Relaxed structures from a DFT study of Mo((CH3)3CNH2)((CH3)3CN)(NH2) adsorbed on Mo/N-terminated β-Mo2N(001)

They can include metastable forms and reference structures, such as a clean host or a free molecule. Learned potentials proposed many of the starting structures, and made any amorphous part.

A slab (C8H22Mo109N57), relaxed in rev-vdW-DF2 with the first 108 atoms held:
196
Lattice="12.7318 0 0 0 12.7318 0 0 0 30" pbc="T T F"
Mo 2.132 0 6
Mo 6.376 0 6
Mo 10.62 0 6
Mo 2.132 4.244 6
Mo 6.376 4.244 6
Mo 10.62 4.244 6
Mo 2.132 8.488 6
Mo 6.376 8.488 6
Mo 10.62 8.488 6
N 0.01 0 6.094
N 4.254 0 6.094
N 8.498 0 6.094
N 0.01 4.244 6.094
N 4.254 4.244 6.094
N 8.498 4.244 6.094
N 0.01 8.488 6.094
N 4.254 8.488 6.094
N 8.498 8.488 6.094
Mo 0.01 2.122 6.189
Mo 4.254 2.122 6.189
Mo 8.498 2.122 6.189
Mo 0.01 6.366 6.189
Mo 4.254 6.366 6.189
Mo 8.498 6.366 6.189
Mo 0.01 10.61 6.189
Mo 4.254 10.61 6.189
Mo 8.498 10.61 6.189
Mo 2.132 2.122 7.997
Mo 6.376 2.122 7.997
Mo 10.62 2.122 7.997
Mo 2.132 6.366 7.997
Mo 6.376 6.366 7.997
Mo 10.62 6.366 7.997
Mo 2.132 10.61 7.997
Mo 6.376 10.61 7.997
Mo 10.62 10.61 7.997
N 2.132 0 8.091
N 6.376 0 8.091
N 10.62 0 8.091
N 2.132 4.244 8.091
N 6.376 4.244 8.091
N 10.62 4.244 8.091
N 2.132 8.488 8.091
N 6.376 8.488 8.091
N 10.62 8.488 8.091
Mo 0.01 0 8.185
Mo 4.254 0 8.185
Mo 8.498 0 8.185
Mo 0.01 4.244 8.185
Mo 4.254 4.244 8.185
Mo 8.498 4.244 8.185
Mo 0.01 8.488 8.185
Mo 4.254 8.488 8.185
Mo 8.498 8.488 8.185
Mo 0.01 2.122 9.993
Mo 4.254 2.122 9.993
Mo 8.498 2.122 9.993
Mo 0.01 6.366 9.993
Mo 4.254 6.366 9.993
Mo 8.498 6.366 9.993
Mo 0.01 10.61 9.993
Mo 4.254 10.61 9.993
Mo 8.498 10.61 9.993
N 2.132 2.122 10.088
N 6.376 2.122 10.088
N 10.62 2.122 10.088
N 2.132 6.366 10.088
N 6.376 6.366 10.088
N 10.62 6.366 10.088
N 2.132 10.61 10.088
N 6.376 10.61 10.088
N 10.62 10.61 10.088
Mo 2.132 0 10.182
Mo 6.376 0 10.182
Mo 10.62 0 10.182
Mo 2.132 4.244 10.182
Mo 6.376 4.244 10.182
Mo 10.62 4.244 10.182
Mo 2.132 8.488 10.182
Mo 6.376 8.488 10.182
Mo 10.62 8.488 10.182
Mo 0.01 0 11.99
Mo 4.254 0 11.99
Mo 8.498 0 11.99
Mo 0.01 4.244 11.99
Mo 4.254 4.244 11.99
Mo 8.498 4.244 11.99
Mo 0.01 8.488 11.99
Mo 4.254 8.488 11.99
Mo 8.498 8.488 11.99
N 0.01 2.122 12.084
N 4.254 2.122 12.084
N 8.498 2.122 12.084
N 0.01 6.366 12.084
N 4.254 6.366 12.084
N 8.498 6.366 12.084
N 0.01 10.61 12.084
N 4.254 10.61 12.084
N 8.498 10.61 12.084
Mo 2.132 2.122 12.178
Mo 6.376 2.122 12.178
Mo 10.62 2.122 12.178
Mo 2.132 6.366 12.178
Mo 6.376 6.366 12.178
Mo 10.62 6.366 12.178
Mo 2.132 10.61 12.178
Mo 6.376 10.61 12.178
Mo 10.62 10.61 12.178
N 4.253 0.016 14.037
N 4.255 4.25 14.045
N 0.012 8.494 14.034
Mo 2.151 0.037 14.116
N 0.009 4.248 14.057
Mo 2.128 4.247 14.142
Mo 6.38 4.246 14.14
N 8.5 4.245 14.054
Mo 10.621 4.246 14.144
Mo 2.144 8.473 14.101
N 4.255 8.483 14.062
N 8.492 8.493 14.055
Mo 10.635 8.498 14.147
N 0.013 12.729 14.051
N 8.49 12.729 14.053
Mo 10.62 12.72 14.147
Mo 6.349 0.015 14.152
Mo 6.359 8.464 14.16
Mo 8.555 10.611 14.249
Mo 0.038 2.124 14.259
Mo 4.247 2.135 14.255
Mo 8.471 2.122 14.254
Mo 0.029 6.374 14.265
Mo 4.255 6.365 14.258
Mo 8.484 6.365 14.258
Mo 4.238 10.621 14.251
Mo 12.685 10.612 14.252
Mo 8.545 0.036 16.048
Mo 12.707 0.026 16.047
Mo 2.117 2.129 15.974
Mo 6.385 2.123 15.978
Mo 10.619 2.133 15.961
Mo 4.254 4.252 16.036
Mo 10.609 6.349 15.966
Mo 2.141 6.366 15.967
Mo 6.385 6.355 15.983
Mo 8.521 8.456 16.048
Mo 6.38 10.604 16.039
Mo 10.585 10.617 15.963
Mo 0.029 4.247 16.054
Mo 8.491 4.239 16.053
Mo 12.72 8.483 16.06
Mo 4.306 8.59 16.095
Mo 2.131 10.579 16.085
Mo 4.232 12.59 16.139
N 2.09 0.066 16.246
N 2.139 8.433 16.208
N 6.416 0.045 16.276
N 10.625 0.001 16.341
N 2.143 4.249 16.315
N 6.371 4.24 16.308
N 10.625 4.24 16.297
N 6.422 8.44 16.305
N 10.617 8.484 16.309
Mo 4.205 10.834 17.921
H 12.412 9.727 17.986
H 0.686 8.182 18.236
N 2.333 10.508 18.15
N 6.298 10.562 18.188
H 6.652 9.658 18.516
H 6.853 11.302 18.633
H 6.046 0.765 18.697
H 3.528 1.242 18.708
C 0.297 9.123 18.688
C 1.453 9.996 19.214
H 0.243 11.805 19.215
H 12.363 8.804 19.505
H 2.734 8.29 19.639
C 6.053 0.877 19.793
C 3.59 1.373 19.801
C 0.812 11.196 19.936
H 6.286 1.925 20.026
H 3.803 2.432 20.008
N 4.4 11.785 20.038
H 6.864 0.256 20.209
H 2.608 1.13 20.236
C 2.255 9.113 20.192
C 4.697 0.497 20.384
H 1.565 11.854 20.394
H 5.1 11.203 20.518
H 3.503 11.558 20.483
H 3.045 9.668 20.718
H 0.127 10.856 20.729
H 1.591 8.683 20.958
C 4.73 0.628 21.912
H 4.938 1.668 22.203
H 5.516 12.723 22.348
H 3.763 0.341 22.355

A slab (C8H22Mo109N57), relaxed in rev-vdW-DF2 with the first 108 atoms held:
196
Lattice="12.7318 0 0 0 12.7318 0 0 0 30" pbc="T T F"
Mo 2.132 0 6
Mo 6.376 0 6
Mo 10.62 0 6
Mo 2.132 4.244 6
Mo 6.376 4.244 6
Mo 10.62 4.244 6
Mo 2.132 8.488 6
Mo 6.376 8.488 6
Mo 10.62 8.488 6
N 0.01 0 6.094
N 4.254 0 6.094
N 8.498 0 6.094
N 0.01 4.244 6.094
N 4.254 4.244 6.094
N 8.498 4.244 6.094
N 0.01 8.488 6.094
N 4.254 8.488 6.094
N 8.498 8.488 6.094
Mo 0.01 2.122 6.189
Mo 4.254 2.122 6.189
Mo 8.498 2.122 6.189
Mo 0.01 6.366 6.189
Mo 4.254 6.366 6.189
Mo 8.498 6.366 6.189
Mo 0.01 10.61 6.189
Mo 4.254 10.61 6.189
Mo 8.498 10.61 6.189
Mo 2.132 2.122 7.997
Mo 6.376 2.122 7.997
Mo 10.62 2.122 7.997
Mo 2.132 6.366 7.997
Mo 6.376 6.366 7.997
Mo 10.62 6.366 7.997
Mo 2.132 10.61 7.997
Mo 6.376 10.61 7.997
Mo 10.62 10.61 7.997
N 2.132 0 8.091
N 6.376 0 8.091
N 10.62 0 8.091
N 2.132 4.244 8.091
N 6.376 4.244 8.091
N 10.62 4.244 8.091
N 2.132 8.488 8.091
N 6.376 8.488 8.091
N 10.62 8.488 8.091
Mo 0.01 0 8.185
Mo 4.254 0 8.185
Mo 8.498 0 8.185
Mo 0.01 4.244 8.185
Mo 4.254 4.244 8.185
Mo 8.498 4.244 8.185
Mo 0.01 8.488 8.185
Mo 4.254 8.488 8.185
Mo 8.498 8.488 8.185
Mo 0.01 2.122 9.993
Mo 4.254 2.122 9.993
Mo 8.498 2.122 9.993
Mo 0.01 6.366 9.993
Mo 4.254 6.366 9.993
Mo 8.498 6.366 9.993
Mo 0.01 10.61 9.993
Mo 4.254 10.61 9.993
Mo 8.498 10.61 9.993
N 2.132 2.122 10.088
N 6.376 2.122 10.088
N 10.62 2.122 10.088
N 2.132 6.366 10.088
N 6.376 6.366 10.088
N 10.62 6.366 10.088
N 2.132 10.61 10.088
N 6.376 10.61 10.088
N 10.62 10.61 10.088
Mo 2.132 0 10.182
Mo 6.376 0 10.182
Mo 10.62 0 10.182
Mo 2.132 4.244 10.182
Mo 6.376 4.244 10.182
Mo 10.62 4.244 10.182
Mo 2.132 8.488 10.182
Mo 6.376 8.488 10.182
Mo 10.62 8.488 10.182
Mo 0.01 0 11.99
Mo 4.254 0 11.99
Mo 8.498 0 11.99
Mo 0.01 4.244 11.99
Mo 4.254 4.244 11.99
Mo 8.498 4.244 11.99
Mo 0.01 8.488 11.99
Mo 4.254 8.488 11.99
Mo 8.498 8.488 11.99
N 0.01 2.122 12.084
N 4.254 2.122 12.084
N 8.498 2.122 12.084
N 0.01 6.366 12.084
N 4.254 6.366 12.084
N 8.498 6.366 12.084
N 0.01 10.61 12.084
N 4.254 10.61 12.084
N 8.498 10.61 12.084
Mo 2.132 2.122 12.178
Mo 6.376 2.122 12.178
Mo 10.62 2.122 12.178
Mo 2.132 6.366 12.178
Mo 6.376 6.366 12.178
Mo 10.62 6.366 12.178
Mo 2.132 10.61 12.178
Mo 6.376 10.61 12.178
Mo 10.62 10.61 12.178
N 8.497 0.001 14.045
N 8.499 4.24 14.028
N 0.008 4.253 14.048
N 8.499 8.486 14.023
N 0.01 -0.001 14.055
Mo 2.134 0 14.141
N 4.257 0.002 14.059
Mo 10.625 0.003 14.133
N 4.252 4.247 14.055
Mo 6.394 4.247 14.132
Mo 10.608 4.215 14.066
N 0.005 8.481 14.053
N 4.258 8.485 14.063
Mo 10.597 8.502 14.119
Mo 6.374 0.012 14.159
Mo 2.129 4.26 14.158
Mo 0.099 6.369 14.228
Mo 2.131 8.476 14.161
Mo 6.404 8.475 14.155
Mo 4.264 2.125 14.263
Mo 8.511 2.125 14.261
Mo 12.723 2.125 14.258
Mo 4.217 6.374 14.252
Mo 8.46 6.356 14.256
Mo 4.268 10.611 14.261
Mo 8.511 10.613 14.257
Mo 12.719 10.607 14.26
Mo 2.135 2.119 15.962
Mo 6.392 2.13 15.983
Mo 10.635 2.126 15.967
Mo 0.062 4.23 16.047
Mo 4.216 4.246 16.05
Mo 2.131 6.372 15.98
Mo 6.467 6.385 16.039
Mo 2.133 10.618 15.967
Mo 6.364 10.624 15.965
Mo 10.634 10.608 15.971
Mo 8.515 12.717 16.031
Mo 12.729 0.003 16.052
Mo 10.495 6.342 16.14
Mo 8.453 8.438 16.129
Mo 0.044 8.504 16.052
Mo 4.226 8.518 16.064
Mo 4.245 12.723 16.057
N 10.668 4.196 16.187
N 6.323 4.253 16.239
Mo 8.461 4.297 16.163
N 10.65 8.532 16.244
N 2.123 0.004 16.297
N 6.38 0 16.313
N 10.618 -0.001 16.313
N 2.134 8.488 16.349
N 6.328 8.524 16.295
N 2.14 4.251 16.354
H 7.458 1.924 18.029
Mo 8.899 6.337 17.991
N 8.462 4.479 18.215
N 8.533 8.424 18.291
H 6.037 3.038 18.377
H 12.072 5.56 18.638
H 11.636 8.078 18.581
H 7.634 8.708 18.695
H 9.263 9.028 18.684
C 6.946 2.563 18.786
H 9.653 2.283 19.155
C 7.944 3.624 19.293
H 6.628 1.894 19.601
C 12.249 5.635 19.724
C 11.821 8.114 19.667
H 0.156 8.325 19.832
C 9.138 2.883 19.923
H 6.389 5.038 19.856
H 0.592 5.81 19.884
N 9.973 6.521 20.032
H 11.243 8.954 20.09
H 11.984 4.673 20.191
H 9.877 3.583 20.341
C 7.195 4.468 20.343
C 11.436 6.785 20.312
H 9.744 5.63 20.488
H 9.428 7.237 20.532
H 8.802 2.212 20.729
H 7.854 5.183 20.859
H 6.75 3.821 21.115
C 11.633 6.855 21.832
H 12.69 7.041 22.073
H 11.339 5.908 22.312
H 11.038 7.67 22.272

A slab (C8H22Mo109N57), relaxed in rev-vdW-DF2 with the first 108 atoms held:
196
Lattice="12.7318 0 0 0 12.7318 0 0 0 30" pbc="T T F"
Mo 2.132 0 6
Mo 6.376 0 6
Mo 10.62 0 6
Mo 2.132 4.244 6
Mo 6.376 4.244 6
Mo 10.62 4.244 6
Mo 2.132 8.488 6
Mo 6.376 8.488 6
Mo 10.62 8.488 6
N 0.01 0 6.094
N 4.254 0 6.094
N 8.498 0 6.094
N 0.01 4.244 6.094
N 4.254 4.244 6.094
N 8.498 4.244 6.094
N 0.01 8.488 6.094
N 4.254 8.488 6.094
N 8.498 8.488 6.094
Mo 0.01 2.122 6.189
Mo 4.254 2.122 6.189
Mo 8.498 2.122 6.189
Mo 0.01 6.366 6.189
Mo 4.254 6.366 6.189
Mo 8.498 6.366 6.189
Mo 0.01 10.61 6.189
Mo 4.254 10.61 6.189
Mo 8.498 10.61 6.189
Mo 2.132 2.122 7.997
Mo 6.376 2.122 7.997
Mo 10.62 2.122 7.997
Mo 2.132 6.366 7.997
Mo 6.376 6.366 7.997
Mo 10.62 6.366 7.997
Mo 2.132 10.61 7.997
Mo 6.376 10.61 7.997
Mo 10.62 10.61 7.997
N 2.132 0 8.091
N 6.376 0 8.091
N 10.62 0 8.091
N 2.132 4.244 8.091
N 6.376 4.244 8.091
N 10.62 4.244 8.091
N 2.132 8.488 8.091
N 6.376 8.488 8.091
N 10.62 8.488 8.091
Mo 0.01 0 8.185
Mo 4.254 0 8.185
Mo 8.498 0 8.185
Mo 0.01 4.244 8.185
Mo 4.254 4.244 8.185
Mo 8.498 4.244 8.185
Mo 0.01 8.488 8.185
Mo 4.254 8.488 8.185
Mo 8.498 8.488 8.185
Mo 0.01 2.122 9.993
Mo 4.254 2.122 9.993
Mo 8.498 2.122 9.993
Mo 0.01 6.366 9.993
Mo 4.254 6.366 9.993
Mo 8.498 6.366 9.993
Mo 0.01 10.61 9.993
Mo 4.254 10.61 9.993
Mo 8.498 10.61 9.993
N 2.132 2.122 10.088
N 6.376 2.122 10.088
N 10.62 2.122 10.088
N 2.132 6.366 10.088
N 6.376 6.366 10.088
N 10.62 6.366 10.088
N 2.132 10.61 10.088
N 6.376 10.61 10.088
N 10.62 10.61 10.088
Mo 2.132 0 10.182
Mo 6.376 0 10.182
Mo 10.62 0 10.182
Mo 2.132 4.244 10.182
Mo 6.376 4.244 10.182
Mo 10.62 4.244 10.182
Mo 2.132 8.488 10.182
Mo 6.376 8.488 10.182
Mo 10.62 8.488 10.182
Mo 0.01 0 11.99
Mo 4.254 0 11.99
Mo 8.498 0 11.99
Mo 0.01 4.244 11.99
Mo 4.254 4.244 11.99
Mo 8.498 4.244 11.99
Mo 0.01 8.488 11.99
Mo 4.254 8.488 11.99
Mo 8.498 8.488 11.99
N 0.01 2.122 12.084
N 4.254 2.122 12.084
N 8.498 2.122 12.084
N 0.01 6.366 12.084
N 4.254 6.366 12.084
N 8.498 6.366 12.084
N 0.01 10.61 12.084
N 4.254 10.61 12.084
N 8.498 10.61 12.084
Mo 2.132 2.122 12.178
Mo 6.376 2.122 12.178
Mo 10.62 2.122 12.178
Mo 2.132 6.366 12.178
Mo 6.376 6.366 12.178
Mo 10.62 6.366 12.178
Mo 2.132 10.61 12.178
Mo 6.376 10.61 12.178
Mo 10.62 10.61 12.178
N 8.499 0.004 14.028
N 8.497 4.243 14.045
N 8.499 8.49 14.024
N 0.008 12.723 14.047
Mo 10.608 0.03 14.066
N 0.01 4.245 14.055
Mo 2.134 4.244 14.141
N 4.257 4.242 14.059
Mo 10.625 4.241 14.133
N 0.005 8.495 14.053
N 4.258 8.491 14.063
Mo 10.597 8.474 14.119
N 4.252 12.729 14.055
Mo 6.394 12.729 14.132
Mo 6.374 4.233 14.159
Mo 2.131 8.5 14.161
Mo 6.404 8.5 14.155
Mo 0.099 10.607 14.228
Mo 2.129 12.716 14.158
Mo 4.263 2.119 14.263
Mo 8.511 2.119 14.261
Mo 12.723 2.119 14.258
Mo 4.268 6.365 14.261
Mo 8.511 6.364 14.257
Mo 12.719 6.369 14.26
Mo 4.217 10.602 14.252
Mo 8.46 10.62 14.256
Mo 0.062 0.014 16.047
Mo 2.135 2.125 15.962
Mo 6.391 2.115 15.982
Mo 10.635 2.119 15.967
Mo 8.515 4.259 16.031
Mo 2.133 6.358 15.967
Mo 6.364 6.353 15.965
Mo 10.635 6.368 15.972
Mo 2.131 10.604 15.98
Mo 6.467 10.591 16.039
Mo 4.216 12.73 16.049
Mo 12.729 4.241 16.052
Mo 4.245 4.253 16.057
Mo 0.044 8.472 16.052
Mo 4.227 8.459 16.064
Mo 8.454 8.539 16.129
Mo 10.495 10.635 16.14
N 10.668 0.049 16.187
N 10.65 8.445 16.244
N 6.323 12.723 16.238
Mo 8.46 12.68 16.162
N 2.123 4.24 16.297
N 6.38 4.244 16.313
N 10.618 4.245 16.313
N 2.134 8.488 16.348
N 6.329 8.452 16.295
N 2.14 12.725 16.354
H 7.456 2.323 18.029
Mo 8.899 10.642 17.991
N 8.459 12.499 18.213
N 8.536 8.556 18.292
H 6.032 1.209 18.368
H 11.649 8.928 18.581
H 12.056 11.453 18.63
H 9.269 7.952 18.685
H 7.639 8.27 18.698
C 6.939 1.682 18.782
H 9.647 1.959 19.164
C 7.935 0.62 19.291
H 6.617 2.349 19.597
C 11.837 8.896 19.668
C 12.24 11.38 19.715
H 0.174 8.695 19.831
H 6.373 11.941 19.842
C 9.124 1.361 19.929
H 0.585 11.214 19.869
N 9.974 10.469 20.033
H 11.267 8.053 20.094
H 11.969 12.34 20.182
C 11.441 10.223 20.309
C 7.181 12.504 20.335
H 9.859 0.661 20.356
H 9.439 9.747 20.535
H 9.735 11.358 20.489
H 8.783 2.034 20.731
H 7.835 11.783 20.847
H 6.736 0.417 21.11
C 11.644 10.162 21.828
H 12.703 9.989 22.067
H 11.058 9.343 22.275
H 11.341 11.108 22.305

A slab (C8H22Mo109N57), relaxed in rev-vdW-DF2 with the first 108 atoms held:
196
Lattice="12.7318 0 0 0 12.7318 0 0 0 30" pbc="T T F"
Mo 2.132 0 6
Mo 6.376 0 6
Mo 10.62 0 6
Mo 2.132 4.244 6
Mo 6.376 4.244 6
Mo 10.62 4.244 6
Mo 2.132 8.488 6
Mo 6.376 8.488 6
Mo 10.62 8.488 6
N 0.01 0 6.094
N 4.254 0 6.094
N 8.498 0 6.094
N 0.01 4.244 6.094
N 4.254 4.244 6.094
N 8.498 4.244 6.094
N 0.01 8.488 6.094
N 4.254 8.488 6.094
N 8.498 8.488 6.094
Mo 0.01 2.122 6.189
Mo 4.254 2.122 6.189
Mo 8.498 2.122 6.189
Mo 0.01 6.366 6.189
Mo 4.254 6.366 6.189
Mo 8.498 6.366 6.189
Mo 0.01 10.61 6.189
Mo 4.254 10.61 6.189
Mo 8.498 10.61 6.189
Mo 2.132 2.122 7.997
Mo 6.376 2.122 7.997
Mo 10.62 2.122 7.997
Mo 2.132 6.366 7.997
Mo 6.376 6.366 7.997
Mo 10.62 6.366 7.997
Mo 2.132 10.61 7.997
Mo 6.376 10.61 7.997
Mo 10.62 10.61 7.997
N 2.132 0 8.091
N 6.376 0 8.091
N 10.62 0 8.091
N 2.132 4.244 8.091
N 6.376 4.244 8.091
N 10.62 4.244 8.091
N 2.132 8.488 8.091
N 6.376 8.488 8.091
N 10.62 8.488 8.091
Mo 0.01 0 8.185
Mo 4.254 0 8.185
Mo 8.498 0 8.185
Mo 0.01 4.244 8.185
Mo 4.254 4.244 8.185
Mo 8.498 4.244 8.185
Mo 0.01 8.488 8.185
Mo 4.254 8.488 8.185
Mo 8.498 8.488 8.185
Mo 0.01 2.122 9.993
Mo 4.254 2.122 9.993
Mo 8.498 2.122 9.993
Mo 0.01 6.366 9.993
Mo 4.254 6.366 9.993
Mo 8.498 6.366 9.993
Mo 0.01 10.61 9.993
Mo 4.254 10.61 9.993
Mo 8.498 10.61 9.993
N 2.132 2.122 10.088
N 6.376 2.122 10.088
N 10.62 2.122 10.088
N 2.132 6.366 10.088
N 6.376 6.366 10.088
N 10.62 6.366 10.088
N 2.132 10.61 10.088
N 6.376 10.61 10.088
N 10.62 10.61 10.088
Mo 2.132 0 10.182
Mo 6.376 0 10.182
Mo 10.62 0 10.182
Mo 2.132 4.244 10.182
Mo 6.376 4.244 10.182
Mo 10.62 4.244 10.182
Mo 2.132 8.488 10.182
Mo 6.376 8.488 10.182
Mo 10.62 8.488 10.182
Mo 0.01 0 11.99
Mo 4.254 0 11.99
Mo 8.498 0 11.99
Mo 0.01 4.244 11.99
Mo 4.254 4.244 11.99
Mo 8.498 4.244 11.99
Mo 0.01 8.488 11.99
Mo 4.254 8.488 11.99
Mo 8.498 8.488 11.99
N 0.01 2.122 12.084
N 4.254 2.122 12.084
N 8.498 2.122 12.084
N 0.01 6.366 12.084
N 4.254 6.366 12.084
N 8.498 6.366 12.084
N 0.01 10.61 12.084
N 4.254 10.61 12.084
N 8.498 10.61 12.084
Mo 2.132 2.122 12.178
Mo 6.376 2.122 12.178
Mo 10.62 2.122 12.178
Mo 2.132 6.366 12.178
Mo 6.376 6.366 12.178
Mo 10.62 6.366 12.178
Mo 2.132 10.61 12.178
Mo 6.376 10.61 12.178
Mo 10.62 10.61 12.178
N 4.256 0.002 14.025
N 4.256 4.249 14.028
N 8.497 4.235 14.047
N 4.253 8.488 14.045
N 0.015 0.004 14.064
N 8.493 0.008 14.053
N 0.008 4.241 14.055
Mo 2.151 4.241 14.133
Mo 6.365 4.274 14.063
N 0.014 8.486 14.059
Mo 6.381 8.486 14.133
N 8.498 8.489 14.055
Mo 10.622 8.488 14.141
Mo 6.354 12.717 14.116
Mo 2.161 0.013 14.157
Mo 10.619 0.012 14.161
Mo 8.588 2.12 14.228
Mo 10.617 4.228 14.158
Mo 2.13 8.477 14.159
Mo 4.216 2.133 14.255
Mo 12.706 2.115 14.252
Mo 0.02 6.363 14.263
Mo 4.267 6.363 14.261
Mo 8.48 6.364 14.258
Mo 0.024 10.609 14.261
Mo 4.267 10.608 14.257
Mo 8.476 10.613 14.26
Mo 2.223 2.103 16.04
Mo 10.621 2.116 15.979
Mo 12.705 4.242 16.05
Mo 8.551 4.258 16.046
Mo 2.148 6.359 15.982
Mo 6.392 6.363 15.966
Mo 10.623 6.369 15.962
Mo 4.271 8.502 16.031
Mo 2.121 10.597 15.965
Mo 6.391 10.613 15.971
Mo 10.621 10.602 15.967
Mo 4.21 0.053 16.13
Mo 6.252 2.148 16.136
Mo 0.001 8.497 16.057
Mo 8.485 8.485 16.052
Mo 8.533 12.716 16.052
Mo 12.716 12.703 16.065
N 2.079 4.236 16.24
Mo 4.216 4.192 16.163
N 6.425 4.293 16.183
N 6.407 12.689 16.24
N 10.623 0 16.349
N 2.136 8.489 16.313
N 6.374 8.489 16.313
N 10.611 8.485 16.297
N 2.085 12.696 16.299
N 10.629 4.237 16.355
Mo 4.667 2.156 17.99
H 3.191 6.558 18.025
N 4.224 4.013 18.213
N 4.309 0.069 18.294
H 1.787 5.427 18.389
H 7.468 0.494 18.543
H 7.81 3.029 18.591
H 5.047 12.196 18.676
H 3.417 12.513 18.709
C 2.692 5.915 18.79
H 5.404 6.225 19.125
C 3.709 4.869 19.292
C 7.671 0.463 19.627
H 2.374 6.584 19.604
C 8.017 2.956 19.673
H 8.747 0.287 19.775
H 9.099 2.813 19.806
H 2.176 3.442 19.884
C 4.901 5.627 19.904
N 5.776 1.99 20.017
H 7.733 3.908 20.149
H 7.126 12.338 20.057
C 7.253 1.779 20.275
H 5.649 4.938 20.323
C 2.981 4.025 20.358
H 5.266 1.25 20.52
H 5.52 2.868 20.484
H 4.566 6.304 20.706
H 3.653 3.321 20.871
H 2.538 4.673 21.129
C 7.478 1.722 21.791
H 8.544 1.576 22.014
H 6.92 0.887 22.244
H 7.157 2.659 22.273
